Relaxed structures: Pmmn Cu3Sn(100) on Pm-3m BaMoO3(111)

2 cells of Cu3Sn(100) on 2 of BaMoO3(111), with [010] along [10-1]; the film is strained by +4.4% and +3.8% in the plane and −3.4% along its normal. The learned potential PET-MAD placed the film on the substrate, for up to three pairs of terminations. DFT then relaxed up to 6 Å on each side of the interface, with the rest of the substrate held and the rest of the film rigid, and the same atoms of each slab alone.

The interface (10 Ba, 36 Cu, 10 Mo, 30 O and 12 Sn atoms), relaxed in r2SCAN+rVV10:
98
Lattice="5.6992 0 0 0 9.8713 0 0 0 36" pbc="T T F"
Ba 2.849 1.648 6.505
Ba 5.698 6.583 6.505
O 0.001 1.573 6.652
O 1.487 4.15 6.656
O 4.209 4.151 6.659
O 2.85 6.508 6.652
O 1.359 9.087 6.659
O 4.336 9.086 6.656
Mo 5.696 0.003 7.53
Mo 2.846 4.939 7.53
Ba 5.697 3.291 8.767
Ba 2.848 8.227 8.767
O 1.439 0.832 8.867
O 4.26 0.833 8.865
O 2.847 3.273 8.867
O 1.411 5.769 8.865
O 4.289 5.768 8.867
O 5.697 8.209 8.867
Mo 2.849 1.647 10.03
Mo 5.698 6.582 10.03
Ba 0 0 11.161
O 2.85 0 11.161
O 1.425 2.468 11.161
O 4.274 2.468 11.161
O 0 4.936 11.161
Ba 2.85 4.936 11.161
O 1.425 7.404 11.161
O 4.274 7.404 11.161
Mo 0.004 3.292 12.301
Mo 2.846 8.228 12.301
Ba 2.852 1.644 13.447
Ba 5.697 6.58 13.447
O 0.005 1.646 13.487
O 1.418 4.103 13.49
O 4.279 4.11 13.48
O 2.844 6.582 13.488
O 1.431 9.038 13.489
O 4.269 9.045 13.48
Mo 2.851 4.929 14.704
Mo 5.696 9.864 14.703
O 1.43 0.826 15.794
O 4.275 0.82 15.783
O 2.869 3.306 15.804
Ba 5.681 3.29 15.775
O 1.418 5.762 15.794
O 4.273 5.756 15.783
Ba 2.867 8.226 15.773
O 5.68 8.243 15.804
Mo 2.837 1.638 16.814
Mo 0.01 6.575 16.815
Sn 1.398 2.891 18.937
Sn 1.465 7.82 18.936
Cu 5.632 0.453 19.045
Cu 2.946 5.387 19.044
Cu 2.923 0.344 19.053
Cu 4.21 2.584 19.078
Cu 5.637 5.282 19.055
Cu 4.35 7.525 19.077
Cu 1.459 4.617 21.025
Cu 1.407 9.547 21.026
Cu 0.05 1.933 21.075
Cu 2.778 1.899 21.106
Cu 0.082 6.838 21.105
Cu 2.814 6.871 21.074
Sn 4.276 4.376 21.159
Sn 4.289 9.314 21.156
Cu 0.114 0.412 23.135
Cu 2.727 0.404 23.142
Cu 4.274 2.464 23.109
Cu 0.138 5.341 23.141
Cu 2.751 5.35 23.136
Cu 4.288 7.402 23.108
Sn 1.413 2.874 23.192
Sn 1.45 7.809 23.192
Sn 4.282 4.374 25.128
Sn 4.282 9.31 25.128
Cu 2.902 1.889 25.201
Cu 5.66 1.887 25.201
Cu 1.432 4.654 25.224
Cu 2.902 6.824 25.201
Cu 5.66 6.822 25.201
Cu 1.432 9.59 25.224
Cu 2.94 0.328 27.227
Cu 5.623 0.326 27.228
Cu 4.281 2.7 27.205
Cu 2.94 5.264 27.227
Cu 5.623 5.261 27.228
Cu 4.281 7.635 27.205
Sn 1.43 2.792 27.299
Sn 1.43 7.727 27.299
Cu 5.538 1.849 29.219
Cu 3.022 1.857 29.219
Cu 1.435 4.788 29.163
Cu 3.022 6.793 29.219
Cu 5.538 6.785 29.219
Cu 1.435 9.724 29.163
Sn 4.277 4.344 29.524
Sn 4.277 9.279 29.524

The strained slab of Pmmn Cu3Sn(100) alone (36 Cu and 12 Sn atoms), relaxed in r2SCAN+rVV10:
48
Lattice="5.6992 0 0 0 9.8713 0 0 0 24" pbc="T T F"
Sn 1.428 2.851 6.639
Sn 1.429 7.787 6.639
Cu 0.165 0.39 6.952
Cu 2.69 0.393 6.952
Cu 4.279 2.376 7.021
Cu 0.166 5.327 6.952
Cu 2.69 5.329 6.952
Cu 4.279 7.312 7.021
Cu 0.105 1.914 8.934
Cu 2.753 1.916 8.934
Sn 4.278 4.37 8.886
Cu 0.105 6.851 8.934
Cu 2.753 6.852 8.934
Sn 4.277 9.305 8.886
Cu 1.429 4.476 8.966
Cu 1.429 9.411 8.966
Cu 4.279 2.47 10.937
Cu 4.279 7.405 10.937
Cu 0.085 0.374 10.967
Cu 2.772 0.375 10.967
Cu 0.085 5.31 10.967
Cu 2.772 5.311 10.967
Sn 1.428 2.815 11.065
Sn 1.428 7.75 11.065
Cu 2.898 1.846 13.043
Cu 5.657 1.843 13.043
Sn 4.279 4.331 12.97
Cu 2.898 6.781 13.043
Cu 5.657 6.779 13.043
Sn 4.279 9.267 12.97
Cu 1.429 4.611 13.066
Cu 1.429 9.547 13.066
Cu 4.277 2.657 15.047
Cu 4.277 7.592 15.047
Cu 2.936 0.285 15.069
Cu 5.62 0.283 15.07
Sn 1.427 2.749 15.141
Cu 2.936 5.221 15.069
Cu 5.62 5.218 15.07
Sn 1.427 7.684 15.141
Cu 1.431 4.745 17.005
Cu 1.431 9.681 17.005
Cu 3.018 1.814 17.061
Cu 5.535 1.806 17.061
Cu 3.018 6.75 17.061
Cu 5.535 6.742 17.061
Sn 4.274 4.301 17.366
Sn 4.274 9.236 17.366
